Relaxed structures from a DFT study of acetic acid adsorbed on bare wurtzite ZnO(10-10)

They can include metastable forms and reference structures, such as a clean host or a free molecule. Learned potentials proposed many of the starting structures, and made any amorphous part.

A slab (64 O and 64 Zn atoms), relaxed in r2SCAN+rVV10 with the first 64 atoms held:
128
Lattice="12.9027 0 0 0 10.3924 0 0 0 26" pbc="T T F"
O 1.611 1.972 5
O 4.837 1.972 5
O 8.062 1.972 5
O 11.288 1.972 5
O 1.611 7.168 5
O 4.837 7.168 5
O 8.062 7.168 5
O 11.288 7.168 5
Zn 1.607 0.163 5.344
Zn 4.833 0.163 5.344
Zn 8.059 0.163 5.344
Zn 11.284 0.163 5.344
Zn 1.607 5.359 5.344
Zn 4.833 5.359 5.344
Zn 8.059 5.359 5.344
Zn 11.284 5.359 5.344
Zn 3.224 2.578 5.815
Zn 6.45 2.578 5.815
Zn 9.675 2.578 5.815
Zn 12.901 2.578 5.815
Zn 3.224 7.774 5.815
Zn 6.45 7.774 5.815
Zn 9.675 7.774 5.815
Zn 12.901 7.774 5.815
O 3.22 4.541 5.964
O 6.446 4.541 5.964
O 9.671 4.541 5.964
O 12.897 4.541 5.964
O 3.22 9.737 5.964
O 6.446 9.737 5.964
O 9.671 9.737 5.964
O 12.897 9.737 5.964
O 0.003 1.941 7.765
O 3.228 1.941 7.765
O 6.454 1.941 7.765
O 9.68 1.941 7.765
O 0.003 7.137 7.765
O 3.228 7.137 7.765
O 6.454 7.137 7.765
O 9.68 7.137 7.765
Zn -0.001 5.179 7.878
Zn 3.225 5.179 7.878
Zn 6.45 5.179 7.878
Zn 9.676 5.179 7.878
Zn -0.001 10.376 7.878
Zn 3.225 10.376 7.878
Zn 6.45 10.376 7.878
Zn 9.676 10.376 7.878
Zn 1.616 2.556 8.675
Zn 4.841 2.556 8.675
Zn 8.067 2.556 8.675
Zn 11.293 2.556 8.675
Zn 1.616 7.752 8.675
Zn 4.841 7.752 8.675
Zn 8.067 7.752 8.675
Zn 11.293 7.752 8.675
O 1.612 4.53 8.758
O 4.838 4.53 8.758
O 8.064 4.53 8.758
O 11.289 4.53 8.758
O 1.612 9.726 8.758
O 4.838 9.726 8.758
O 8.064 9.726 8.758
O 11.289 9.726 8.758
O 1.615 1.933 10.559
O 4.84 1.933 10.559
O 8.066 1.933 10.559
O 11.292 1.933 10.559
Zn 1.614 5.155 10.641
Zn 4.84 5.155 10.641
Zn 8.065 5.155 10.641
Zn 11.291 5.155 10.641
O 1.615 7.129 10.559
O 4.84 7.129 10.559
O 8.066 7.129 10.559
O 11.292 7.129 10.559
Zn 1.614 10.351 10.641
Zn 4.84 10.351 10.641
Zn 8.065 10.351 10.641
Zn 11.291 10.351 10.641
Zn 0.002 2.582 11.44
Zn 3.227 2.583 11.44
Zn 6.453 2.583 11.439
Zn 9.679 2.583 11.44
Zn 0.002 7.779 11.44
Zn 3.227 7.779 11.44
Zn 6.453 7.779 11.44
Zn 9.679 7.779 11.44
O 0.001 4.54 11.551
O 3.227 4.54 11.551
O 6.452 4.54 11.551
O 9.678 4.54 11.551
O 0.001 9.736 11.551
O 3.227 9.736 11.551
O 6.452 9.736 11.551
O 9.678 9.736 11.551
O 0.002 1.946 13.353
O 3.227 1.946 13.353
O 6.454 1.946 13.352
O 9.678 1.946 13.353
O 0.001 7.143 13.352
O 3.228 7.143 13.353
O 6.452 7.143 13.353
O 9.679 7.143 13.353
Zn 0.001 5.179 13.499
Zn 3.228 5.179 13.499
Zn 6.453 5.179 13.499
Zn 9.679 5.179 13.499
Zn 0.002 10.375 13.499
Zn 3.227 10.375 13.499
Zn 6.454 10.375 13.499
Zn 9.678 10.375 13.499
Zn 1.615 2.767 13.971
Zn 4.84 2.764 13.971
Zn 8.066 2.766 13.971
Zn 11.291 2.765 13.971
Zn 1.614 7.961 13.971
Zn 4.84 7.963 13.971
Zn 8.066 7.961 13.971
Zn 11.291 7.963 13.971
O 1.614 4.575 14.317
O 4.84 4.573 14.316
O 8.066 4.575 14.317
O 11.291 4.574 14.317
O 1.614 9.769 14.317
O 4.84 9.772 14.316
O 8.066 9.77 14.316
O 11.292 9.771 14.317

A slab (2 C, 4 H, 66 O and 64 Zn atoms), relaxed in r2SCAN+rVV10 with the first 64 atoms held:
136
Lattice="12.9027 0 0 0 10.3924 0 0 0 30" pbc="T T F"
O 1.611 1.972 5
O 4.837 1.972 5
O 8.062 1.972 5
O 11.288 1.972 5
O 1.611 7.168 5
O 4.837 7.168 5
O 8.062 7.168 5
O 11.288 7.168 5
Zn 1.607 0.163 5.344
Zn 4.833 0.163 5.344
Zn 8.059 0.163 5.344
Zn 11.284 0.163 5.344
Zn 1.607 5.359 5.344
Zn 4.833 5.359 5.344
Zn 8.059 5.359 5.344
Zn 11.284 5.359 5.344
Zn 3.224 2.578 5.815
Zn 6.45 2.578 5.815
Zn 9.675 2.578 5.815
Zn 12.901 2.578 5.815
Zn 3.224 7.774 5.815
Zn 6.45 7.774 5.815
Zn 9.675 7.774 5.815
Zn 12.901 7.774 5.815
O 3.22 4.541 5.964
O 6.446 4.541 5.964
O 9.671 4.541 5.964
O 12.897 4.541 5.964
O 3.22 9.737 5.964
O 6.446 9.737 5.964
O 9.671 9.737 5.964
O 12.897 9.737 5.964
O 0.003 1.941 7.765
O 3.228 1.941 7.765
O 6.454 1.941 7.765
O 9.68 1.941 7.765
O 0.003 7.137 7.765
O 3.228 7.137 7.765
O 6.454 7.137 7.765
O 9.68 7.137 7.765
Zn -0.001 5.179 7.878
Zn 3.225 5.179 7.878
Zn 6.45 5.179 7.878
Zn 9.676 5.179 7.878
Zn -0.001 10.376 7.878
Zn 3.225 10.376 7.878
Zn 6.45 10.376 7.878
Zn 9.676 10.376 7.878
Zn 1.616 2.556 8.675
Zn 4.841 2.556 8.675
Zn 8.067 2.556 8.675
Zn 11.293 2.556 8.675
Zn 1.616 7.752 8.675
Zn 4.841 7.752 8.675
Zn 8.067 7.752 8.675
Zn 11.293 7.752 8.675
O 1.612 4.53 8.758
O 4.838 4.53 8.758
O 8.064 4.53 8.758
O 11.289 4.53 8.758
O 1.612 9.726 8.758
O 4.838 9.726 8.758
O 8.064 9.726 8.758
O 11.289 9.726 8.758
O 1.614 1.937 10.562
O 4.851 1.933 10.556
O 8.066 1.935 10.559
O 11.28 1.933 10.556
Zn 1.613 5.169 10.626
Zn 4.84 5.169 10.635
Zn 8.065 5.157 10.645
Zn 11.29 5.168 10.635
O 1.614 7.13 10.556
O 4.817 7.137 10.571
O 8.066 7.13 10.564
O 11.314 7.137 10.57
Zn 1.613 10.348 10.639
Zn 4.851 10.347 10.636
Zn 8.065 10.35 10.64
Zn 11.278 10.347 10.636
Zn 3.238 2.568 11.427
Zn 6.457 2.587 11.442
Zn 9.675 2.587 11.442
Zn 12.893 2.568 11.428
Zn 6.442 7.772 11.443
Zn 9.689 7.772 11.444
O 0.009 4.53 11.548
O 3.218 4.53 11.548
Zn 0.033 7.79 11.491
Zn 3.195 7.79 11.493
O 3.235 9.747 11.527
O 12.894 9.747 11.527
O 6.446 4.545 11.558
O 9.684 4.545 11.559
O 6.457 9.731 11.55
O 9.672 9.731 11.551
O 3.252 1.933 13.344
O 12.88 1.933 13.345
O 6.458 1.942 13.352
O 9.673 1.942 13.352
Zn 3.285 5.222 13.425
Zn 12.845 5.222 13.426
O 6.443 7.141 13.362
O 9.688 7.141 13.362
O 0.035 7.157 13.378
O 3.191 7.157 13.382
Zn 6.45 5.18 13.511
Zn 9.681 5.18 13.512
Zn 0.003 10.326 13.479
Zn 3.225 10.326 13.479
Zn 6.456 10.365 13.496
Zn 9.675 10.365 13.496
Zn 1.614 2.637 13.936
Zn 4.854 2.754 13.982
Zn 8.066 2.762 13.976
Zn 11.278 2.753 13.982
Zn 4.816 7.954 13.984
Zn 8.065 7.955 13.968
Zn 11.315 7.954 13.984
O 1.614 4.517 14.257
O 4.825 4.565 14.324
O 8.066 4.571 14.323
O 11.306 4.564 14.325
O 1.614 9.758 14.254
O 4.846 9.768 14.312
O 8.065 9.763 14.319
O 11.284 9.769 14.312
Zn 1.612 7.87 14.398
H 1.62 4.807 15.311
O 1.59 7.292 16.243
O 1.63 5.076 16.621
C 1.605 6.274 16.998
C 1.565 6.547 18.477
H 0.558 6.878 18.738
H 2.245 7.361 18.723
H 1.805 5.653 19.046

A slab (2 C, 4 H, 66 O and 64 Zn atoms), relaxed in r2SCAN+rVV10 with the first 64 atoms held:
136
Lattice="12.9027 0 0 0 10.3924 0 0 0 30" pbc="T T F"
O 1.611 1.972 5
O 4.837 1.972 5
O 8.062 1.972 5
O 11.288 1.972 5
O 1.611 7.168 5
O 4.837 7.168 5
O 8.062 7.168 5
O 11.288 7.168 5
Zn 1.607 0.163 5.344
Zn 4.833 0.163 5.344
Zn 8.059 0.163 5.344
Zn 11.284 0.163 5.344
Zn 1.607 5.359 5.344
Zn 4.833 5.359 5.344
Zn 8.059 5.359 5.344
Zn 11.284 5.359 5.344
Zn 3.224 2.578 5.815
Zn 6.45 2.578 5.815
Zn 9.675 2.578 5.815
Zn 12.901 2.578 5.815
Zn 3.224 7.774 5.815
Zn 6.45 7.774 5.815
Zn 9.675 7.774 5.815
Zn 12.901 7.774 5.815
O 3.22 4.541 5.964
O 6.446 4.541 5.964
O 9.671 4.541 5.964
O 12.897 4.541 5.964
O 3.22 9.737 5.964
O 6.446 9.737 5.964
O 9.671 9.737 5.964
O 12.897 9.737 5.964
O 0.003 1.941 7.765
O 3.228 1.941 7.765
O 6.454 1.941 7.765
O 9.68 1.941 7.765
O 0.003 7.137 7.765
O 3.228 7.137 7.765
O 6.454 7.137 7.765
O 9.68 7.137 7.765
Zn -0.001 5.179 7.878
Zn 3.225 5.179 7.878
Zn 6.45 5.179 7.878
Zn 9.676 5.179 7.878
Zn -0.001 10.376 7.878
Zn 3.225 10.376 7.878
Zn 6.45 10.376 7.878
Zn 9.676 10.376 7.878
Zn 1.616 2.556 8.675
Zn 4.841 2.556 8.675
Zn 8.067 2.556 8.675
Zn 11.293 2.556 8.675
Zn 1.616 7.752 8.675
Zn 4.841 7.752 8.675
Zn 8.067 7.752 8.675
Zn 11.293 7.752 8.675
O 1.612 4.53 8.758
O 4.838 4.53 8.758
O 8.064 4.53 8.758
O 11.289 4.53 8.758
O 1.612 9.726 8.758
O 4.838 9.726 8.758
O 8.064 9.726 8.758
O 11.289 9.726 8.758
O 1.617 1.929 10.549
O 4.84 1.942 10.553
O 8.039 1.946 10.584
O 11.311 1.939 10.579
Zn 1.588 5.149 10.637
Zn 8.073 5.147 10.639
Zn 11.289 5.144 10.641
Zn 4.851 5.155 10.63
O 1.596 7.13 10.555
O 4.852 7.136 10.56
O 8.075 7.13 10.559
O 11.289 7.127 10.556
Zn 1.604 10.361 10.631
Zn 4.835 10.378 10.618
Zn 8.073 10.369 10.63
Zn 11.303 10.361 10.652
Zn 9.682 2.571 11.447
Zn 3.217 7.743 11.416
Zn 6.467 7.765 11.431
Zn 9.687 7.783 11.438
Zn 12.893 7.787 11.441
Zn 0.043 2.558 11.518
Zn 3.222 2.617 11.457
Zn 6.41 2.595 11.504
O 12.891 4.521 11.539
O 3.226 4.574 11.503
O 6.458 4.554 11.546
O 3.239 9.705 11.529
O 6.441 9.73 11.55
O 9.676 4.532 11.551
O 0.012 9.745 11.587
O 9.674 9.743 11.563
O 3.217 1.966 13.282
O 3.219 7.114 13.336
O 9.687 7.134 13.349
O 12.883 7.112 13.337
Zn 6.554 0.049 13.392
Zn 3.104 0.061 13.354
O 9.67 1.944 13.373
O 0.066 1.953 13.429
O 6.396 1.972 13.418
O 6.473 7.134 13.361
Zn 3.223 5.091 13.457
Zn 6.432 5.119 13.496
Zn 12.899 5.126 13.484
Zn 9.681 5.16 13.495
Zn 9.691 10.376 13.519
Zn 0.037 10.391 13.561
Zn 4.832 7.805 13.946
Zn 11.32 2.732 13.983
Zn 8.047 2.766 13.982
Zn 1.59 7.892 13.958
Zn 8.091 7.945 13.975
Zn 11.299 7.955 13.969
Zn 1.685 2.708 14.335
O 4.829 4.541 14.301
O 11.28 4.549 14.314
O 1.609 4.59 14.281
O 8.064 4.581 14.319
O 1.667 9.698 14.34
O 4.841 9.715 14.265
O 8.052 9.757 14.33
O 11.305 9.761 14.332
Zn 4.743 2.659 14.353
H 4.797 10.141 15.142
O 4.346 1.454 15.909
O 2.163 1.975 16.106
C 3.191 1.352 16.454
H 2.59 9.86 17.154
C 3.054 0.364 17.577
H 4.017 0.108 18.011
H 2.375 0.749 18.335

A slab (2 C, 4 H, 66 O and 64 Zn atoms), relaxed in r2SCAN+rVV10 with the first 64 atoms held:
136
Lattice="12.9027 0 0 0 10.3924 0 0 0 30" pbc="T T F"
O 1.611 1.972 5
O 4.837 1.972 5
O 8.062 1.972 5
O 11.288 1.972 5
O 1.611 7.168 5
O 4.837 7.168 5
O 8.062 7.168 5
O 11.288 7.168 5
Zn 1.607 0.163 5.344
Zn 4.833 0.163 5.344
Zn 8.059 0.163 5.344
Zn 11.284 0.163 5.344
Zn 1.607 5.359 5.344
Zn 4.833 5.359 5.344
Zn 8.059 5.359 5.344
Zn 11.284 5.359 5.344
Zn 3.224 2.578 5.815
Zn 6.45 2.578 5.815
Zn 9.675 2.578 5.815
Zn 12.901 2.578 5.815
Zn 3.224 7.774 5.815
Zn 6.45 7.774 5.815
Zn 9.675 7.774 5.815
Zn 12.901 7.774 5.815
O 3.22 4.541 5.964
O 6.446 4.541 5.964
O 9.671 4.541 5.964
O 12.897 4.541 5.964
O 3.22 9.737 5.964
O 6.446 9.737 5.964
O 9.671 9.737 5.964
O 12.897 9.737 5.964
O 0.003 1.941 7.765
O 3.228 1.941 7.765
O 6.454 1.941 7.765
O 9.68 1.941 7.765
O 0.003 7.137 7.765
O 3.228 7.137 7.765
O 6.454 7.137 7.765
O 9.68 7.137 7.765
Zn -0.001 5.179 7.878
Zn 3.225 5.179 7.878
Zn 6.45 5.179 7.878
Zn 9.676 5.179 7.878
Zn -0.001 10.376 7.878
Zn 3.225 10.376 7.878
Zn 6.45 10.376 7.878
Zn 9.676 10.376 7.878
Zn 1.616 2.556 8.675
Zn 4.841 2.556 8.675
Zn 8.067 2.556 8.675
Zn 11.293 2.556 8.675
Zn 1.616 7.752 8.675
Zn 4.841 7.752 8.675
Zn 8.067 7.752 8.675
Zn 11.293 7.752 8.675
O 1.612 4.53 8.758
O 4.838 4.53 8.758
O 8.064 4.53 8.758
O 11.289 4.53 8.758
O 1.612 9.726 8.758
O 4.838 9.726 8.758
O 8.064 9.726 8.758
O 11.289 9.726 8.758
O 1.614 1.93 10.561
O 4.841 1.93 10.56
O 8.065 1.94 10.561
O 11.291 1.93 10.56
Zn 1.613 5.157 10.641
Zn 4.838 5.167 10.638
Zn 8.065 5.157 10.641
Zn 11.291 5.166 10.639
O 1.615 7.133 10.564
O 4.854 7.141 10.568
O 8.065 7.127 10.55
O 11.279 7.14 10.566
Zn 1.613 10.347 10.646
Zn 4.831 10.347 10.634
Zn 11.299 10.347 10.634
Zn 8.064 10.361 10.623
Zn 0.001 2.581 11.442
Zn 3.228 2.581 11.442
Zn 6.45 2.592 11.438
Zn 9.681 2.59 11.437
Zn 3.234 7.775 11.446
Zn 12.897 7.774 11.446
O 0 4.539 11.547
O 3.228 4.539 11.547
O 6.449 4.544 11.548
O 9.681 4.543 11.548
Zn 6.48 7.767 11.479
Zn 9.653 7.768 11.474
O 6.457 9.736 11.534
O 9.672 9.736 11.532
O 0 9.734 11.559
O 3.227 9.735 11.559
O 3.233 1.937 13.355
O 6.458 1.932 13.351
O 9.672 1.93 13.351
O 12.897 1.936 13.355
O 3.23 7.139 13.361
O 12.901 7.139 13.361
O 6.481 7.166 13.372
O 9.654 7.163 13.362
Zn 6.394 10.363 13.422
Zn 9.734 10.361 13.421
Zn 0.003 5.173 13.496
Zn 3.224 5.173 13.496
Zn 6.444 5.199 13.493
Zn 9.687 5.199 13.493
Zn -0.001 10.363 13.511
Zn 3.227 10.364 13.51
Zn 1.613 2.75 13.969
Zn 4.847 2.762 13.972
Zn 8.066 2.776 13.958
Zn 11.283 2.76 13.972
Zn 4.853 7.934 13.993
Zn 11.277 7.932 13.993
Zn 1.614 7.953 13.976
O 8.063 9.749 14.237
O 1.614 4.56 14.31
O 4.84 4.571 14.308
O 8.065 4.582 14.285
O 11.29 4.569 14.307
O 1.613 9.763 14.325
O 4.843 9.753 14.326
O 11.285 9.752 14.326
Zn 8.069 7.72 14.365
H 8.072 9.857 15.27
O 8.149 7.51 16.27
O 8.109 9.711 16.734
C 8.163 8.511 17.076
C 8.26 8.156 18.534
H 9.203 7.636 18.709
H 7.462 7.461 18.793
H 8.207 9.047 19.153

A slab (2 C, 4 H, 66 O and 64 Zn atoms), relaxed in r2SCAN+rVV10 with the first 64 atoms held:
136
Lattice="12.9027 0 0 0 10.3924 0 0 0 30" pbc="T T F"
O 1.611 1.972 5
O 4.837 1.972 5
O 8.062 1.972 5
O 11.288 1.972 5
O 1.611 7.168 5
O 4.837 7.168 5
O 8.062 7.168 5
O 11.288 7.168 5
Zn 1.607 0.163 5.344
Zn 4.833 0.163 5.344
Zn 8.059 0.163 5.344
Zn 11.284 0.163 5.344
Zn 1.607 5.359 5.344
Zn 4.833 5.359 5.344
Zn 8.059 5.359 5.344
Zn 11.284 5.359 5.344
Zn 3.224 2.578 5.815
Zn 6.45 2.578 5.815
Zn 9.675 2.578 5.815
Zn 12.901 2.578 5.815
Zn 3.224 7.774 5.815
Zn 6.45 7.774 5.815
Zn 9.675 7.774 5.815
Zn 12.901 7.774 5.815
O 3.22 4.541 5.964
O 6.446 4.541 5.964
O 9.671 4.541 5.964
O 12.897 4.541 5.964
O 3.22 9.737 5.964
O 6.446 9.737 5.964
O 9.671 9.737 5.964
O 12.897 9.737 5.964
O 0.003 1.941 7.765
O 3.228 1.941 7.765
O 6.454 1.941 7.765
O 9.68 1.941 7.765
O 0.003 7.137 7.765
O 3.228 7.137 7.765
O 6.454 7.137 7.765
O 9.68 7.137 7.765
Zn -0.001 5.179 7.878
Zn 3.225 5.179 7.878
Zn 6.45 5.179 7.878
Zn 9.676 5.179 7.878
Zn -0.001 10.376 7.878
Zn 3.225 10.376 7.878
Zn 6.45 10.376 7.878
Zn 9.676 10.376 7.878
Zn 1.616 2.556 8.675
Zn 4.841 2.556 8.675
Zn 8.067 2.556 8.675
Zn 11.293 2.556 8.675
Zn 1.616 7.752 8.675
Zn 4.841 7.752 8.675
Zn 8.067 7.752 8.675
Zn 11.293 7.752 8.675
O 1.612 4.53 8.758
O 4.838 4.53 8.758
O 8.064 4.53 8.758
O 11.289 4.53 8.758
O 1.612 9.726 8.758
O 4.838 9.726 8.758
O 8.064 9.726 8.758
O 11.289 9.726 8.758
O 1.614 1.934 10.564
O 4.862 1.941 10.57
O 8.066 1.934 10.556
O 11.268 1.941 10.571
Zn 1.613 5.154 10.64
Zn 4.827 5.151 10.636
Zn 8.065 5.152 10.639
Zn 11.302 5.15 10.636
O 1.614 7.131 10.56
O 4.829 7.13 10.556
O 8.066 7.133 10.562
O 11.302 7.13 10.556
Zn 1.613 10.353 10.645
Zn 4.839 10.364 10.635
Zn 8.065 10.365 10.626
Zn 11.291 10.365 10.634
Zn 3.238 2.575 11.444
Zn 12.893 2.575 11.443
Zn 0.005 7.783 11.442
Zn 3.223 7.783 11.442
Zn 6.442 7.764 11.427
Zn 9.689 7.765 11.427
Zn 6.484 2.594 11.49
Zn 9.646 2.593 11.494
O 6.443 4.551 11.526
O 9.687 4.551 11.527
O 6.46 9.726 11.548
O 9.669 9.727 11.548
O 0.006 4.535 11.551
O 3.221 4.534 11.55
O 3.232 9.742 11.559
O 12.897 9.742 11.558
O 6.428 7.129 13.344
O 9.703 7.129 13.344
Zn 6.394 0.026 13.426
Zn 9.737 0.026 13.426
O 3.236 1.944 13.362
O 12.894 1.945 13.362
O 6.486 1.96 13.376
O 9.641 1.961 13.384
O 0.007 7.138 13.352
O 3.221 7.138 13.352
Zn 6.454 5.13 13.479
Zn 9.676 5.13 13.479
Zn 0.004 5.169 13.496
Zn 3.223 5.169 13.496
Zn 3.23 10.376 13.512
Zn 12.901 10.376 13.511
Zn 8.065 7.832 13.936
Zn 1.614 2.759 13.968
Zn 4.864 2.758 13.984
Zn 11.267 2.758 13.984
Zn 4.826 7.95 13.982
Zn 11.305 7.95 13.982
Zn 1.614 7.958 13.976
O 1.614 4.567 14.319
O 4.832 4.572 14.312
O 8.066 4.562 14.254
O 11.298 4.572 14.312
O 8.066 9.713 14.257
O 1.614 9.767 14.323
O 4.854 9.761 14.325
O 11.277 9.761 14.324
Zn 8.062 2.674 14.398
H 8.068 10.003 15.31
O 8.01 2.096 16.243
O 8.066 10.273 16.622
C 8.023 1.078 16.998
C 7.973 1.355 18.477
H 7.025 1.841 18.71
H 8.763 2.059 18.74
H 8.071 0.439 19.051

A slab (2 C, 4 H, 66 O and 64 Zn atoms), relaxed in r2SCAN+rVV10 with the first 64 atoms held:
136
Lattice="12.9027 0 0 0 10.3924 0 0 0 30" pbc="T T F"
O 1.611 1.972 5
O 4.837 1.972 5
O 8.062 1.972 5
O 11.288 1.972 5
O 1.611 7.168 5
O 4.837 7.168 5
O 8.062 7.168 5
O 11.288 7.168 5
Zn 1.607 0.163 5.344
Zn 4.833 0.163 5.344
Zn 8.059 0.163 5.344
Zn 11.284 0.163 5.344
Zn 1.607 5.359 5.344
Zn 4.833 5.359 5.344
Zn 8.059 5.359 5.344
Zn 11.284 5.359 5.344
Zn 3.224 2.578 5.815
Zn 6.45 2.578 5.815
Zn 9.675 2.578 5.815
Zn 12.901 2.578 5.815
Zn 3.224 7.774 5.815
Zn 6.45 7.774 5.815
Zn 9.675 7.774 5.815
Zn 12.901 7.774 5.815
O 3.22 4.541 5.964
O 6.446 4.541 5.964
O 9.671 4.541 5.964
O 12.897 4.541 5.964
O 3.22 9.737 5.964
O 6.446 9.737 5.964
O 9.671 9.737 5.964
O 12.897 9.737 5.964
O 0.003 1.941 7.765
O 3.228 1.941 7.765
O 6.454 1.941 7.765
O 9.68 1.941 7.765
O 0.003 7.137 7.765
O 3.228 7.137 7.765
O 6.454 7.137 7.765
O 9.68 7.137 7.765
Zn -0.001 5.179 7.878
Zn 3.225 5.179 7.878
Zn 6.45 5.179 7.878
Zn 9.676 5.179 7.878
Zn -0.001 10.376 7.878
Zn 3.225 10.376 7.878
Zn 6.45 10.376 7.878
Zn 9.676 10.376 7.878
Zn 1.616 2.556 8.675
Zn 4.841 2.556 8.675
Zn 8.067 2.556 8.675
Zn 11.293 2.556 8.675
Zn 1.616 7.752 8.675
Zn 4.841 7.752 8.675
Zn 8.067 7.752 8.675
Zn 11.293 7.752 8.675
O 1.612 4.53 8.758
O 4.838 4.53 8.758
O 8.064 4.53 8.758
O 11.289 4.53 8.758
O 1.612 9.726 8.758
O 4.838 9.726 8.758
O 8.064 9.726 8.758
O 11.289 9.726 8.758
O 4.837 1.929 10.549
O 1.614 1.942 10.553
O 8.045 1.939 10.579
O 11.318 1.946 10.584
Zn 4.865 5.149 10.637
Zn 8.066 5.144 10.641
Zn 11.282 5.147 10.639
Zn 1.602 5.155 10.629
O 1.603 7.137 10.56
O 4.858 7.131 10.555
O 8.068 7.127 10.556
O 11.282 7.13 10.559
Zn 1.618 10.378 10.618
Zn 4.848 10.361 10.631
Zn 11.282 10.37 10.63
Zn 8.052 10.361 10.652
Zn 9.675 2.572 11.447
Zn 3.238 7.744 11.416
Zn 6.464 7.787 11.441
Zn 9.67 7.784 11.437
Zn 12.89 7.765 11.431
Zn 0.044 2.596 11.504
Zn 3.232 2.617 11.457
Zn 6.411 2.558 11.518
O 6.464 4.521 11.538
O 3.227 4.574 11.503
O 12.897 4.554 11.546
O 3.214 9.706 11.53
O 9.679 4.532 11.551
O 0.012 9.731 11.55
O 6.441 9.745 11.587
O 9.681 9.744 11.563
O 3.236 1.967 13.282
O 3.235 7.115 13.336
O 6.473 7.112 13.337
O 9.669 7.135 13.348
Zn 12.802 0.049 13.392
Zn 3.349 0.061 13.356
O 9.686 1.945 13.373
O 0.056 1.973 13.418
O 6.387 1.954 13.429
O 12.884 7.135 13.361
Zn 0.021 5.12 13.496
Zn 3.231 5.092 13.457
Zn 6.457 5.126 13.484
Zn 9.674 5.161 13.495
Zn 9.665 10.377 13.518
Zn 6.416 -0.001 13.561
Zn 1.622 7.806 13.946
Zn 8.036 2.733 13.983
Zn 11.309 2.768 13.982
Zn 4.864 7.893 13.959
Zn 11.265 7.946 13.975
Zn 8.058 7.956 13.968
Zn 4.768 2.708 14.335
O 1.624 4.542 14.301
O 8.075 4.55 14.314
O 4.844 4.59 14.281
O 11.292 4.582 14.319
O 1.612 9.716 14.266
O 4.787 9.7 14.342
O 8.052 9.762 14.332
O 11.304 9.757 14.33
Zn 1.71 2.66 14.351
H 1.657 10.14 15.144
O 2.104 1.461 15.912
O 4.287 1.984 16.109
C 3.256 1.371 16.466
H 3.914 9.928 17.248
C 3.386 0.418 17.62
H 2.417 0.128 18.018
H 4.007 0.859 18.397

A slab (2 C, 4 H, 66 O and 64 Zn atoms), relaxed in r2SCAN+rVV10 with the first 64 atoms held:
136
Lattice="12.9027 0 0 0 10.3924 0 0 0 30" pbc="T T F"
O 1.611 1.972 5
O 4.837 1.972 5
O 8.062 1.972 5
O 11.288 1.972 5
O 1.611 7.168 5
O 4.837 7.168 5
O 8.062 7.168 5
O 11.288 7.168 5
Zn 1.607 0.163 5.344
Zn 4.833 0.163 5.344
Zn 8.059 0.163 5.344
Zn 11.284 0.163 5.344
Zn 1.607 5.359 5.344
Zn 4.833 5.359 5.344
Zn 8.059 5.359 5.344
Zn 11.284 5.359 5.344
Zn 3.224 2.578 5.815
Zn 6.45 2.578 5.815
Zn 9.675 2.578 5.815
Zn 12.901 2.578 5.815
Zn 3.224 7.774 5.815
Zn 6.45 7.774 5.815
Zn 9.675 7.774 5.815
Zn 12.901 7.774 5.815
O 3.22 4.541 5.964
O 6.446 4.541 5.964
O 9.671 4.541 5.964
O 12.897 4.541 5.964
O 3.22 9.737 5.964
O 6.446 9.737 5.964
O 9.671 9.737 5.964
O 12.897 9.737 5.964
O 0.003 1.941 7.765
O 3.228 1.941 7.765
O 6.454 1.941 7.765
O 9.68 1.941 7.765
O 0.003 7.137 7.765
O 3.228 7.137 7.765
O 6.454 7.137 7.765
O 9.68 7.137 7.765
Zn -0.001 5.179 7.878
Zn 3.225 5.179 7.878
Zn 6.45 5.179 7.878
Zn 9.676 5.179 7.878
Zn -0.001 10.376 7.878
Zn 3.225 10.376 7.878
Zn 6.45 10.376 7.878
Zn 9.676 10.376 7.878
Zn 1.616 2.556 8.675
Zn 4.841 2.556 8.675
Zn 8.067 2.556 8.675
Zn 11.293 2.556 8.675
Zn 1.616 7.752 8.675
Zn 4.841 7.752 8.675
Zn 8.067 7.752 8.675
Zn 11.293 7.752 8.675
O 1.612 4.53 8.758
O 4.838 4.53 8.758
O 8.064 4.53 8.758
O 11.289 4.53 8.758
O 1.612 9.726 8.758
O 4.838 9.726 8.758
O 8.064 9.726 8.758
O 11.289 9.726 8.758
O 1.615 1.934 10.556
O 4.814 1.942 10.573
O 8.064 1.934 10.564
O 11.311 1.94 10.569
Zn 1.614 5.152 10.639
Zn 4.85 5.15 10.637
Zn 8.064 5.154 10.64
Zn 11.277 5.151 10.636
O 1.615 7.134 10.562
O 4.85 7.13 10.556
O 8.065 7.131 10.56
O 11.28 7.13 10.556
Zn 1.613 10.365 10.626
Zn 4.839 10.365 10.635
Zn 8.065 10.353 10.645
Zn 11.29 10.364 10.635
Zn 6.441 2.576 11.443
Zn 9.688 2.575 11.444
Zn 3.238 7.766 11.428
Zn 6.456 7.783 11.442
Zn 9.674 7.783 11.442
Zn 12.893 7.763 11.427
Zn 0.031 2.595 11.486
Zn 3.192 2.592 11.497
O 3.235 4.55 11.528
O 12.894 4.553 11.526
O 0.009 9.725 11.547
O 3.217 9.728 11.55
O 6.457 4.535 11.55
O 9.672 4.534 11.551
O 6.445 9.742 11.558
O 9.683 9.742 11.559
O 3.251 7.13 13.345
O 12.879 7.129 13.345
Zn 3.285 0.026 13.428
Zn 12.844 0.026 13.424
O 6.441 1.945 13.362
O 9.686 1.944 13.363
O 0.03 1.959 13.369
O 3.186 1.962 13.391
O 6.458 7.138 13.352
O 9.672 7.137 13.353
Zn 0.003 5.129 13.479
Zn 3.225 5.13 13.479
Zn 6.456 5.169 13.496
Zn 9.674 5.168 13.496
Zn 6.45 10.376 13.511
Zn 9.681 10.377 13.512
Zn 1.613 7.832 13.937
Zn 4.815 2.758 13.984
Zn 8.064 2.759 13.968
Zn 11.315 2.757 13.985
Zn 4.854 7.95 13.982
Zn 11.277 7.949 13.982
Zn 8.065 7.958 13.976
O 1.615 4.561 14.254
O 4.846 4.573 14.313
O 8.065 4.567 14.319
O 11.284 4.572 14.312
O 1.614 9.713 14.258
O 4.825 9.761 14.324
O 8.065 9.767 14.323
O 11.306 9.76 14.325
Zn 1.603 2.674 14.399
H 1.604 10.004 15.31
O 1.452 2.096 16.238
O 1.565 10.276 16.622
C 1.455 1.079 16.995
C 1.308 1.353 18.467
H 0.358 1.861 18.639
H 2.094 2.037 18.785
H 1.349 0.433 19.044
